Relaxed point defects in Sm2As4O9 (P-1)

Each is one defect in a periodic cell, named by the atoms that it adds and removes. Nearby atoms may have rearranged, and its site needn't be the most stable one. Unless it was free, the lattice is the bulk crystal's, which may come from another functional.

Sm in place of one O atom (As24O53Sm13, charge -4, atomic moments summing to 0.6 μB), loosely relaxed in r2SCAN:
90
Lattice="-2.5962 -5.6946 -9.23 -8.7206 7.3448 0.0192 0.4407 9.0043 -9.2181" pbc="T T T"
As -8.322 8.769 -17.57
O -1.777 4.814 -16.162
As -5.102 4.02 -15.905
O -8.713 9.256 -15.905
O -2.52 0.875 -15.684
As -5.588 7.069 -15.598
Sm -9.354 6.831 -15.079
O -3.893 3.218 -14.919
Sm -1.69 2.892 -14.698
O -6.334 3.809 -14.579
O -4.606 6.074 -14.454
O -6.846 7.359 -14.344
O -8.285 11.262 -14.113
O -8.691 5.174 -13.291
O -9.165 8.522 -13.27
Sm -5.071 2.14 -13.158
O -1.906 5.291 -13.062
O -2.823 1.913 -12.878
Sm -6.928 9.391 -12.949
Sm -6.238 5.542 -12.749
O -4.614 9.264 -12.645
Sm -8.127 12.907 -12.368
O -2.073 -0.657 -12.342
O -4.336 4.235 -12.268
O -6.127 11.605 -12.291
O -6.788 3.168 -11.872
As -9.784 5.168 -11.873
As -10.314 8.443 -11.891
As -3.307 8.53 -11.772
O -4.94 0.307 -11.61
As -2.975 5.092 -11.643
O -3.998 6.718 -11.621
O -6.741 7.519 -11.401
O -8.193 10.383 -11.273
O -4.378 -1.853 -10.464
O -6.343 5.143 -10.369
As -8.168 7.365 -10.151
As -6.895 3.501 -10.14
O -8.501 12.955 -10.147
As -5.021 -0.19 -9.945
As -0.054 7.274 -9.762
As -8.002 9.801 -9.633
O -5.378 2.687 -9.515
O -6.1 9.402 -9.451
O -3.414 -4.266 -9.437
Sm -5.404 6.942 -9.414
O -3.421 0.383 -9.295
O -7.106 15.211 -9.261
As -3.895 3.398 -8.701
As -10.649 3.639 -8.583
As -2.01 -0.295 -8.4
O -4.459 5.047 -8.377
As -5.122 10.58 -8.419
O -2.589 -2.03 -8.174
O -6.217 12.82 -8.06
As -2.927 7.673 -8.002
O -4.543 7.367 -7.146
O -4.173 2.94 -7.018
As -1.406 5.774 -6.954
O -6.067 10.456 -6.936
O -2.326 0.042 -6.737
As -8.083 5.394 -6.525
O -4.745 -0.74 -6.362
As -7.694 2.299 -6.372
As -0.675 2.449 -6.449
O -6.709 6.448 -6.386
O -6.99 4.013 -5.961
Sm -4.764 5.137 -6.009
O -8.248 8.626 -5.802
Sm -2.867 -2.181 -5.683
O -6.401 1.372 -5.699
O -0.07 3.939 -5.677
Sm -4.056 1.257 -5.453
Sm -5.936 8.57 -5.526
O -2.372 5.693 -5.408
O -1.883 2.164 -5.115
O -9.049 5.553 -5.042
O -4.656 6.791 -4.301
O -4.214 3.568 -4.19
O -2.753 -0.592 -4.024
Sm -0.539 0.462 -3.798
Sm -1.619 4.011 -3.743
O -6.924 7.711 -3.508
O -6.34 5.066 -3.227
O -8.566 9.921 -3.134
As -5.653 6.758 -2.806
As -5.245 3.639 -2.731
O -2.287 1.684 -2.48
O -9.163 6.135 -2.222
As -2.368 2.164 -0.819

As in place of one O atom (As25O53Sm12, charge +1), loosely relaxed in r2SCAN:
90
Lattice="-2.5962 -5.6946 -9.23 -8.7206 7.3448 0.0192 0.4407 9.0043 -9.2181" pbc="T T T"
As -8.428 8.634 -17.616
O -1.771 4.715 -16.133
O -8.734 9.086 -15.976
As -5.67 7.107 -15.782
As -5.266 3.939 -15.687
O -2.433 0.716 -15.416
O -4.705 5.642 -15.102
O -4.031 2.971 -14.963
Sm -9.271 6.761 -14.863
Sm -1.723 2.852 -14.66
O -6.79 7.218 -14.4
O -6.365 3.804 -14.286
O -8.278 11.167 -14.316
O -9.122 8.509 -13.318
O -8.739 5.049 -13.242
O -1.845 5.141 -13.242
Sm -6.97 9.473 -13.031
Sm -5.036 2.121 -12.925
Sm -6.193 5.544 -12.762
O -4.612 9.417 -12.688
Sm -8.09 12.894 -12.744
O -2.739 1.943 -12.631
O -10.752 6.655 -12.456
O -3.908 6.746 -12.475
O -6.205 11.58 -12.372
O -4.281 4.264 -12.334
As -3.387 8.486 -11.971
As -2.951 5.245 -11.852
As -10.183 8.374 -11.879
As -9.829 5.15 -11.829
O -6.716 3.367 -11.571
O -6.915 7.595 -11.577
O -8.631 10.609 -11.625
O -5.032 0.152 -11.548
O -4.591 -2.14 -10.494
O -6.088 5.53 -10.33
O -8.156 12.745 -10.318
As -5.082 -0.411 -9.906
As -6.763 3.843 -9.909
As -6.568 7.25 -9.908
As -8.672 11.014 -9.943
As -0.086 7.045 -9.817
As -4.319 8.443 -9.671
O -7.055 10.34 -9.469
O -3.455 0.172 -9.408
O -5.239 3.044 -9.369
O -3.663 -4.46 -9.199
O -7.238 15.069 -9.248
As -10.803 3.502 -8.573
As -3.72 3.549 -8.565
As -2.043 -0.456 -8.486
As -5.688 11.043 -8.526
O -2.693 -2.148 -8.153
O -4.231 5.277 -8.142
As -3.261 6.849 -8.1
O -6.507 12.638 -8.06
O -2.376 0.031 -6.852
O -4.063 3.083 -6.921
O -5.995 10.43 -6.919
O -4.241 7.414 -6.785
As -1.12 5.345 -6.612
As -8.017 5.483 -6.568
As -7.656 2.284 -6.534
As -0.778 2.218 -6.439
O -6.639 6.446 -6.172
O -4.765 -0.908 -6.13
O -7.059 3.992 -5.962
O -6.383 1.335 -5.839
O -0.195 3.913 -5.786
Sm -2.874 -2.242 -5.706
Sm -4.784 5.122 -5.687
O -8.252 8.603 -5.718
Sm -4.06 1.232 -5.529
Sm -5.931 8.568 -5.423
O -2.3 5.548 -5.275
O -9.101 5.587 -5.149
O -1.881 2.068 -5.028
O -2.693 -0.523 -4.078
O -4.594 6.881 -4.101
O -4.17 3.448 -4.045
Sm -0.517 0.393 -3.702
Sm -1.686 3.94 -3.631
O -6.933 7.674 -3.388
O -6.237 5.036 -3.292
O -8.625 9.874 -2.989
As -5.302 3.537 -2.664
As -5.669 6.727 -2.675
O -2.516 1.104 -2.204
O -9.22 5.887 -2.246
As -2.586 1.925 -0.633

As in place of one O atom (As25O53Sm12, charge +3), loosely relaxed in r2SCAN:
90
Lattice="-2.5962 -5.6946 -9.23 -8.7206 7.3448 0.0192 0.4407 9.0043 -9.2181" pbc="T T T"
As -8.363 8.653 -17.732
O -1.634 4.742 -16.163
O -8.582 9.028 -16.056
As -5.13 3.93 -15.781
As -5.49 7.131 -15.717
O -2.297 0.698 -15.522
O -3.888 2.949 -15.089
O -4.551 5.619 -15.137
Sm -9.122 6.742 -14.998
Sm -10.326 10.123 -14.788
O -6.21 3.763 -14.354
O -6.671 7.17 -14.386
O -8.204 11.17 -14.328
O -8.957 8.455 -13.364
O -8.577 5.078 -13.328
Sm -6.888 9.493 -13.108
Sm -4.882 2.07 -13.038
O -1.797 5.499 -13.044
O -2.582 1.96 -12.776
Sm -6.126 5.439 -12.768
Sm -8.011 12.876 -12.76
O -10.643 6.66 -12.579
O -4.486 9.318 -12.608
O -4.146 4.222 -12.415
O -6.117 11.571 -12.318
O -4.163 6.682 -12.095
As -10.087 8.358 -11.983
As -1.933 8.407 -11.976
As -9.676 5.195 -11.933
As -2.959 5.25 -11.716
O -8.535 10.669 -11.664
O -6.527 3.251 -11.607
O -4.759 0.15 -11.549
O -6.453 7.813 -11.37
As -4.451 8.283 -11.223
O -4.506 -2.169 -10.496
O -6.559 5.467 -10.348
O -8.318 12.86 -10.343
As -5.217 -0.452 -9.99
As -7.118 3.678 -10.04
As -8.934 11.087 -10.037
As -7.17 7.118 -9.848
As -0.159 7.106 -9.693
O -7.304 15.088 -9.205
O -7.582 10.421 -9.058
O -3.736 -4.445 -9.042
O -3.909 0.138 -8.921
O -5.853 3.041 -8.932
O -5.911 7.51 -8.668
As -5.878 10.917 -8.71
As -10.79 3.517 -8.619
As -4.131 3.49 -8.629
As -2.232 -0.385 -8.495
As -4.174 6.906 -8.476
O -2.66 -2.15 -8.176
O -6.335 12.635 -8.212
O -4.588 5.19 -8.07
O -4.009 3.025 -6.956
O -5.797 10.469 -7.029
O -2.286 -0.025 -6.79
O -4.081 7.335 -6.811
As -1.095 5.443 -6.671
As -7.564 2.303 -6.565
As -0.734 2.272 -6.635
As -7.86 5.471 -6.571
O -0.175 3.949 -6.011
O -8.079 8.729 -6.015
O -4.607 -0.942 -5.867
O -6.297 1.335 -5.854
O -6.966 3.971 -5.935
O -6.574 6.427 -5.939
Sm -2.711 -2.269 -5.768
Sm -4.666 5.092 -5.657
Sm -5.737 8.585 -5.612
Sm -3.992 1.257 -5.502
O -9.023 5.563 -5.195
O -2.157 5.565 -5.242
O -1.725 2.035 -5.127
O -4.421 6.822 -4.128
O -4.066 3.407 -4.024
Sm -8.824 7.845 -4.04
Sm -1.55 3.908 -3.675
O -6.69 7.785 -3.431
O -6.162 5.046 -3.271
O -8.436 9.903 -3.137
As -5.487 6.753 -2.718
As -5.214 3.549 -2.644
O -1.982 1.18 -2.405
O -0.646 -1.215 -2.211
As -2.481 1.879 -0.778

As in place of one O atom (As25O53Sm12, charge +5), loosely relaxed in r2SCAN:
90
Lattice="-2.5962 -5.6946 -9.23 -8.7206 7.3448 0.0192 0.4407 9.0043 -9.2181" pbc="T T T"
As -8.521 8.612 -17.825
O -8.647 9.061 -16.164
As -5.193 3.943 -15.767
As -5.494 7.169 -15.712
O -2.382 0.727 -15.43
O -4.594 5.62 -15.157
O -3.936 2.986 -15.062
Sm -9.235 6.746 -14.954
Sm -10.335 10.208 -14.962
O -8.177 11.119 -14.459
O -6.703 7.192 -14.392
O -6.258 3.801 -14.314
O -1.745 4.998 -13.378
O -9.025 8.537 -13.418
Sm -6.886 9.471 -13.298
O -8.612 5.171 -13.224
Sm -4.988 2.082 -13.067
Sm -8.022 12.817 -12.897
Sm -6.146 5.464 -12.771
O -2.513 2.35 -12.633
O -10.709 6.812 -12.583
O -4.463 9.417 -12.644
O -6.147 11.553 -12.502
O -4.184 4.362 -12.379
As -2.105 8.2 -12.146
As -2.526 4.242 -11.965
As -10.011 8.484 -11.96
As -9.761 5.322 -11.867
O -8.517 10.51 -11.699
O -6.537 3.308 -11.609
O -4.747 0.187 -11.535
O -0.541 7.498 -11.506
O -6.143 7.858 -11.38
O -3.299 7.668 -11.01
As -4.683 8.97 -11.001
O -4.641 -2.244 -10.595
O -8.205 12.744 -10.463
O -6.521 5.551 -10.365
As -5.338 -0.478 -10.048
As -7.102 3.746 -10.035
As -8.544 10.943 -10.015
As -6.978 7.209 -9.813
As -0.283 6.842 -9.737
O -6.893 10.358 -9.601
O -7.524 15.018 -9.253
O -3.852 -4.417 -9.059
O -4.119 0.018 -8.853
O -5.831 3.126 -8.94
As -10.862 3.516 -8.81
O -5.665 7.626 -8.738
As -2.367 -0.347 -8.579
As -4.105 3.567 -8.638
As -5.589 11.059 -8.565
O -2.647 -2.146 -8.278
As -3.979 6.948 -8.331
O -6.505 12.609 -8.188
O -4.559 5.255 -8.067
O -2.051 -4.279 -7.143
O -3.993 3.077 -6.97
O -5.918 10.485 -6.955
O -2.356 -0.041 -6.864
As -7.561 2.322 -6.698
O -4.111 7.326 -6.658
As -0.766 2.258 -6.581
As -7.927 5.528 -6.583
As -1.162 5.471 -6.645
O -6.293 1.327 -6.012
O -7.033 4.001 -5.984
O -0.259 3.965 -5.967
Sm -2.709 -2.355 -5.915
O -6.639 6.465 -5.937
O -8.112 8.753 -5.907
O -4.606 -0.989 -5.746
Sm -4.013 1.277 -5.581
Sm -4.734 5.11 -5.649
Sm -5.785 8.601 -5.532
O -9.101 5.596 -5.189
O -2.219 5.623 -5.217
O -1.765 1.991 -5.085
O -4.483 6.833 -4.075
O -4.087 3.44 -4.04
Sm -8.836 7.88 -3.945
Sm -1.608 3.958 -3.701
O -6.208 5.043 -3.269
O -6.743 7.782 -3.348
O -8.489 9.983 -3.099
As -5.275 3.51 -2.696
As -5.541 6.722 -2.664
O -2.098 0.89 -2.409
As -2.591 1.815 -0.835

As in place of one O atom (As25O53Sm12, charge -1), loosely relaxed in r2SCAN:
90
Lattice="-2.5962 -5.6946 -9.23 -8.7206 7.3448 0.0192 0.4407 9.0043 -9.2181" pbc="T T T"
As -8.44 8.591 -17.661
O -1.675 4.73 -16.181
O -8.674 9.103 -16.014
As -5.636 7.104 -15.818
As -5.239 3.921 -15.73
O -2.4 0.755 -15.4
O -4.656 5.631 -15.209
O -3.968 3.01 -14.996
Sm -9.212 6.786 -14.926
Sm -10.379 10.217 -14.67
O -6.706 7.213 -14.396
O -6.315 3.815 -14.303
O -8.204 11.141 -14.282
O -9.085 8.546 -13.368
O -8.656 5.062 -13.289
O -1.817 5.088 -13.282
Sm -5.005 2.079 -13.004
Sm -6.893 9.421 -12.953
O -2.699 1.963 -12.669
Sm -6.173 5.527 -12.733
O -4.558 9.298 -12.695
Sm -8.037 12.872 -12.722
O -3.877 6.672 -12.586
O -10.695 6.668 -12.485
O -4.271 4.206 -12.277
O -6.15 11.54 -12.237
As -3.292 8.365 -11.951
As -9.727 5.189 -11.871
As -2.931 5.218 -11.891
As -10.137 8.392 -11.928
O -6.687 3.257 -11.623
O -7.183 7.45 -11.616
O -8.577 10.625 -11.605
O -4.97 0.213 -11.512
O -4.508 -1.954 -10.294
O -6.311 5.407 -10.3
O -8.262 12.779 -10.303
As -6.952 3.713 -9.971
As -8.879 11.072 -9.953
As -7.118 7.047 -9.889
As -0.129 7.128 -9.854
As -5.086 -0.252 -9.839
As -5.088 8.303 -9.561
O -3.488 0.337 -9.27
O -3.675 -4.394 -9.162
O -5.518 2.984 -9.153
O -7.268 15.082 -9.243
O -7.481 10.348 -9.106
As -10.772 3.543 -8.616
As -3.911 3.575 -8.58
As -5.809 10.862 -8.595
As -2.024 -0.393 -8.5
O -2.624 -2.108 -8.155
As -3.623 6.929 -8.24
O -4.466 5.26 -8.099
O -6.508 12.65 -8.06
O -4.025 3.068 -6.917
O -5.889 10.467 -6.891
O -2.276 0.047 -6.849
As -7.947 5.415 -6.567
As -1.118 5.405 -6.557
O -4.08 7.278 -6.575
As -7.572 2.241 -6.492
As -0.722 2.273 -6.51
O -4.711 -0.911 -6.233
O -6.603 6.427 -6.177
O -6.984 3.958 -5.905
O -0.122 3.956 -5.898
O -6.316 1.3 -5.762
O -8.195 8.654 -5.779
Sm -2.828 -2.227 -5.717
Sm -4.723 5.104 -5.666
Sm -3.985 1.195 -5.469
Sm -5.874 8.547 -5.473
O -9.049 5.538 -5.168
O -1.816 2.146 -5.098
O -2.207 5.516 -5.147
O -2.664 -0.481 -4.218
O -4.572 6.831 -4.066
O -4.148 3.432 -4.014
Sm -0.508 0.431 -3.789
Sm -1.655 3.862 -3.501
O -6.911 7.662 -3.447
O -6.234 5.008 -3.241
O -8.497 9.891 -3.014
As -5.673 6.732 -2.672
As -5.248 3.541 -2.615
O -2.197 1.615 -2.42
O -9.174 5.933 -2.295
As -2.512 2.018 -0.766

As in place of one O atom (As25O53Sm12, charge -3), loosely relaxed in r2SCAN:
90
Lattice="-2.5962 -5.6946 -9.23 -8.7206 7.3448 0.0192 0.4407 9.0043 -9.2181" pbc="T T T"
As -8.39 8.643 -17.665
O -1.815 4.468 -16.195
O -8.644 9.029 -16.008
As -5.57 6.992 -15.838
As -5.214 3.784 -15.637
O -2.312 0.823 -15.398
O -4.63 5.563 -15.119
Sm -9.189 6.781 -14.916
O -3.967 2.906 -14.826
Sm -10.308 10.191 -14.566
O -6.635 7.197 -14.417
O -8.143 11.118 -14.28
O -6.296 3.785 -14.219
O -1.775 5.043 -13.292
O -8.632 5.072 -13.34
O -8.964 8.466 -13.315
Sm -6.783 9.463 -13.049
O -4.469 9.351 -12.872
Sm -4.943 2.059 -12.768
Sm -7.897 12.914 -12.84
Sm -6.074 5.541 -12.72
O -2.57 1.953 -12.573
O -3.835 6.644 -12.639
O -10.619 6.652 -12.483
O -4.199 4.211 -12.167
O -6.064 11.547 -12.211
As -3.213 8.451 -12.104
As -9.709 5.125 -11.89
As -2.858 5.269 -11.887
As -10.027 8.326 -11.877
O -8.513 10.544 -11.625
O -6.623 3.321 -11.517
O -6.702 7.652 -11.549
O -4.644 0.43 -11.102
O -4.644 -2.282 -10.434
O -8.195 12.746 -10.366
O -6.381 5.514 -10.299
As -8.845 11.061 -10.016
As -7.094 3.847 -9.923
As -0.122 7.081 -9.916
As -6.937 7.223 -9.87
As -4.677 -0.062 -9.39
As -2.383 -1.076 -9.268
O -5.412 7.836 -9.183
O -7.271 15.036 -9.229
O -7.45 10.343 -9.104
O -5.86 3.161 -8.847
As -10.869 3.203 -8.659
As -4.053 3.22 -8.575
As -5.814 10.92 -8.623
O -4.068 1.37 -8.355
As -3.943 7.011 -8.41
O -2.926 -2.547 -8.251
O -4.527 5.409 -8.09
O -6.383 12.611 -8.135
As -1.386 -0.044 -7.414
O -5.851 10.462 -6.944
O -3.997 3.294 -6.812
As -8.243 5.715 -6.807
O -4.183 7.527 -6.737
As -0.711 2.466 -6.527
As -7.437 2.429 -6.449
As -1.146 5.563 -6.386
O -4.616 -1.005 -6.336
O -6.787 6.57 -6.301
O -6.274 1.24 -5.874
Sm -2.81 -2.391 -5.784
Sm -3.977 1.183 -5.778
Sm -4.874 5.175 -5.758
O -0.166 4.135 -5.73
O -8.156 8.912 -5.727
O -6.78 3.863 -5.613
Sm -5.884 8.606 -5.46
O -9.063 5.486 -5.2
O -1.846 2.188 -5.148
O -2.136 5.714 -4.92
O -2.621 -0.563 -4.343
O -4.554 6.856 -4.035
O -4.097 3.631 -3.931
Sm -9.22 7.767 -3.862
O -6.908 7.689 -3.45
Sm -1.704 3.87 -3.425
O -6.242 5.073 -3.097
O -8.529 9.883 -3.021
O -2.275 1.313 -2.574
As -5.2 3.596 -2.554
As -5.659 6.793 -2.641
O -9.149 5.915 -2.34
As -2.527 1.768 -0.89
O -1.05 0.88 -0.173

As in place of one O atom (As25O53Sm12, charge +2, atomic moments summing to 0.7 μB), loosely relaxed in r2SCAN:
90
Lattice="-2.5962 -5.6946 -9.23 -8.7206 7.3448 0.0192 0.4407 9.0043 -9.2181" pbc="T T T"
As -8.409 8.65 -17.619
O -1.771 4.72 -16.138
O -8.741 9.079 -15.979
As -5.666 7.097 -15.775
As -5.254 3.939 -15.679
O -2.431 0.747 -15.439
O -4.7 5.637 -15.078
O -4.032 2.954 -14.959
Sm -9.267 6.77 -14.88
Sm -1.717 2.878 -14.651
O -6.799 7.212 -14.403
O -6.369 3.792 -14.291
O -8.275 11.183 -14.318
O -8.746 5.049 -13.258
O -9.123 8.511 -13.328
O -1.847 5.158 -13.243
Sm -6.98 9.48 -13.032
Sm -5.039 2.122 -12.897
Sm -6.192 5.545 -12.765
Sm -8.095 12.905 -12.743
O -2.74 1.948 -12.636
O -4.616 9.421 -12.642
O -10.762 6.654 -12.508
O -3.896 6.76 -12.406
O -6.215 11.584 -12.369
O -4.281 4.277 -12.34
As -3.366 8.495 -11.967
As -10.19 8.366 -11.894
As -9.839 5.163 -11.847
As -2.94 5.233 -11.842
O -6.739 3.39 -11.572
O -6.9 7.605 -11.562
O -8.647 10.61 -11.624
O -5.048 0.146 -11.525
O -4.592 -2.144 -10.475
O -6.102 5.536 -10.314
O -8.159 12.744 -10.312
As -5.074 -0.407 -9.879
As -6.76 3.829 -9.904
As -6.59 7.244 -9.901
As -8.67 11.012 -9.945
As -0.078 7.048 -9.809
As -4.272 8.484 -9.646
O -7.041 10.33 -9.492
O -3.435 0.177 -9.419
O -5.214 3.006 -9.435
O -7.22 15.061 -9.266
O -3.622 -4.465 -9.234
As -10.778 3.508 -8.576
As -3.728 3.467 -8.571
As -2.031 -0.451 -8.489
As -5.688 11.021 -8.53
O -2.682 -2.144 -8.163
O -4.267 5.219 -8.174
As -3.315 6.732 -8.156
O -6.459 12.63 -8.078
O -2.375 0.034 -6.852
O -4.095 3.063 -6.921
O -5.998 10.418 -6.926
O -4.116 7.321 -6.769
As -7.999 5.506 -6.576
As -0.822 2.195 -6.475
As -7.648 2.295 -6.531
As -1.174 5.438 -6.543
O -6.609 6.472 -6.197
O -4.769 -0.914 -6.11
O -7.051 4.009 -5.965
O -0.269 3.962 -5.903
O -6.381 1.343 -5.826
Sm -2.863 -2.24 -5.723
O -8.259 8.65 -5.729
Sm -4.81 5.097 -5.639
Sm -4.07 1.22 -5.511
Sm -5.942 8.585 -5.392
O -9.078 5.61 -5.155
O -2.307 5.575 -5.193
O -1.892 2.08 -5.042
O -2.697 -0.52 -4.087
O -4.602 6.891 -4.102
O -4.173 3.433 -4.024
Sm -0.519 0.396 -3.707
Sm -1.706 3.918 -3.597
O -6.943 7.671 -3.391
O -6.23 5.038 -3.296
O -8.628 9.878 -3.006
As -5.674 6.731 -2.672
As -5.313 3.532 -2.647
O -2.515 1.107 -2.209
O -9.244 5.889 -2.237
As -2.561 1.917 -0.619

As in place of one O atom (As25O53Sm12, charge +4, atomic moments summing to 0.6 μB), loosely relaxed in r2SCAN:
90
Lattice="-2.5962 -5.6946 -9.23 -8.7206 7.3448 0.0192 0.4407 9.0043 -9.2181" pbc="T T T"
As -8.46 8.508 -17.812
O -8.631 8.967 -16.158
As -5.233 3.898 -15.777
As -5.507 7.086 -15.815
O -2.418 0.696 -15.477
O -4.609 5.58 -15.176
O -3.967 2.95 -15.081
Sm -9.277 6.709 -14.973
Sm -10.349 10.178 -15.025
O -6.675 7.183 -14.452
O -8.162 11.076 -14.516
O -6.301 3.79 -14.323
O -1.724 4.833 -13.528
O -9.04 8.51 -13.446
Sm -6.881 9.416 -13.401
O -8.606 5.205 -13.205
Sm -5.042 2.06 -13.072
O -4.446 9.263 -12.907
Sm -7.977 12.728 -12.904
Sm -6.151 5.474 -12.818
O -2.541 2.319 -12.68
O -10.735 6.828 -12.554
O -6.094 11.454 -12.468
O -4.192 4.356 -12.43
As -2.524 4.217 -12.058
As -2.231 7.379 -12.093
As -10.033 8.48 -11.987
As -9.738 5.379 -11.832
O -8.502 10.518 -11.757
O -6.595 3.363 -11.633
O -4.735 0.335 -11.495
O -0.548 7.549 -11.401
O -6.07 7.938 -11.428
As -4.608 9.174 -11.209
O -3.247 7.994 -10.825
O -8.24 12.698 -10.452
O -4.602 -1.918 -10.362
O -6.392 5.618 -10.401
As -8.656 10.894 -10.064
As -7.047 3.848 -10.037
As -5.214 -0.218 -9.911
As -6.839 7.299 -9.858
As -0.229 6.81 -9.668
O -7.091 10.24 -9.483
O -7.433 14.954 -9.28
O -3.828 -4.344 -9.105
O -5.754 3.135 -9.022
As -10.85 3.531 -8.878
O -3.855 0.293 -8.838
O -5.488 7.758 -8.828
As -4.058 3.633 -8.647
As -2.185 -0.322 -8.532
As -5.693 10.884 -8.536
O -2.586 -2.112 -8.318
As -3.908 6.974 -8.281
O -6.489 12.522 -8.195
O -4.595 5.3 -8.088
O -2.016 -4.301 -7.211
O -3.987 3.126 -6.982
O -6.031 10.394 -6.901
O -2.214 -0.095 -6.796
As -7.55 2.331 -6.747
As -1.203 5.391 -6.578
O -4.134 7.32 -6.603
As -0.732 2.218 -6.495
As -7.99 5.53 -6.528
O -6.278 1.331 -6.088
Sm -2.691 -2.405 -5.993
O -4.58 -1.021 -6.021
O -7.05 3.988 -5.984
O -6.64 6.447 -6.007
O -0.235 3.938 -5.902
Sm -3.99 1.228 -5.686
Sm -4.746 5.109 -5.66
O -8.179 8.686 -5.693
Sm -5.877 8.551 -5.404
O -1.829 2.034 -5.079
O -9.118 5.543 -5.098
O -2.233 5.576 -5.139
O -4.121 3.476 -4.034
O -4.578 6.822 -4.022
Sm -9.112 7.92 -3.688
Sm -1.683 3.895 -3.525
O -6.916 7.657 -3.313
O -6.273 4.977 -3.235
O -8.449 10.022 -3.015
As -5.267 3.493 -2.677
As -5.663 6.674 -2.623
O -2.134 1.574 -2.461
As -2.584 2.035 -0.846

As in place of one O atom (As25O53Sm12, charge -2, atomic moments summing to 0.6 μB), loosely relaxed in r2SCAN:
90
Lattice="-2.5962 -5.6946 -9.23 -8.7206 7.3448 0.0192 0.4407 9.0043 -9.2181" pbc="T T T"
As -8.516 8.63 -17.652
O -1.679 4.735 -16.175
O -8.651 9.213 -16.002
As -5.617 7.092 -15.804
As -5.233 3.949 -15.737
O -2.378 0.764 -15.338
O -4.639 5.663 -15.108
O -3.975 3.002 -15.02
Sm -9.18 6.787 -14.951
Sm -1.661 2.886 -14.671
O -6.708 7.23 -14.4
O -6.314 3.804 -14.313
O -8.209 11.146 -14.256
O -9.085 8.545 -13.355
O -8.675 5.058 -13.31
O -1.818 5.1 -13.277
Sm -5.015 2.073 -13.019
Sm -6.889 9.412 -12.926
Sm -6.165 5.518 -12.751
O -2.703 1.964 -12.653
O -4.55 9.272 -12.687
Sm -8.01 12.88 -12.717
O -10.709 6.663 -12.472
O -3.881 6.666 -12.517
O -4.264 4.199 -12.305
O -6.124 11.538 -12.246
As -9.727 5.18 -11.884
As -2.924 5.194 -11.872
As -10.142 8.384 -11.922
As -3.275 8.36 -11.932
O -6.707 3.284 -11.666
O -7.187 7.41 -11.619
O -8.552 10.628 -11.588
O -4.979 0.214 -11.513
O -4.534 -1.961 -10.298
O -6.26 5.409 -10.309
O -8.238 12.793 -10.3
As -6.917 3.703 -9.988
As -7.117 7.005 -9.887
As -0.183 7.123 -9.87
As -8.884 11.098 -9.946
As -5.077 -0.246 -9.837
As -5.147 8.4 -9.543
O -3.455 0.309 -9.298
O -5.497 2.88 -9.286
O -3.711 -4.378 -9.126
O -7.407 15.138 -9.145
O -7.541 10.348 -9.042
As -10.785 3.524 -8.618
As -3.925 3.527 -8.568
As -5.794 10.732 -8.634
As -2.003 -0.395 -8.493
As -3.467 7.29 -8.298
O -2.6 -2.11 -8.163
O -4.482 5.106 -8.072
O -6.544 12.736 -8.004
O -4.069 2.92 -6.917
O -5.87 10.459 -6.898
O -2.267 0.031 -6.839
As -7.943 5.38 -6.567
As -1.096 5.442 -6.564
O -4.095 7.3 -6.621
As -7.587 2.209 -6.477
As -0.735 2.286 -6.521
O -4.698 -0.901 -6.246
O -6.617 6.422 -6.204
O -6.986 3.953 -5.868
O -0.125 3.968 -5.922
Sm -4.682 5.098 -5.802
O -8.199 8.668 -5.799
Sm -2.816 -2.224 -5.721
O -6.344 1.261 -5.738
Sm -3.99 1.184 -5.457
Sm -5.865 8.528 -5.498
O -9.047 5.54 -5.166
O -2.192 5.521 -5.156
O -1.809 2.145 -5.092
O -2.657 -0.502 -4.198
O -4.575 6.811 -4.097
O -4.142 3.454 -4.027
Sm -0.499 0.427 -3.806
Sm -1.671 3.866 -3.503
O -6.911 7.656 -3.472
O -6.247 5.012 -3.187
O -8.509 9.89 -3.019
As -5.661 6.739 -2.693
As -5.227 3.551 -2.617
O -2.2 1.598 -2.411
O -9.163 5.941 -2.304
As -2.536 2.011 -0.764
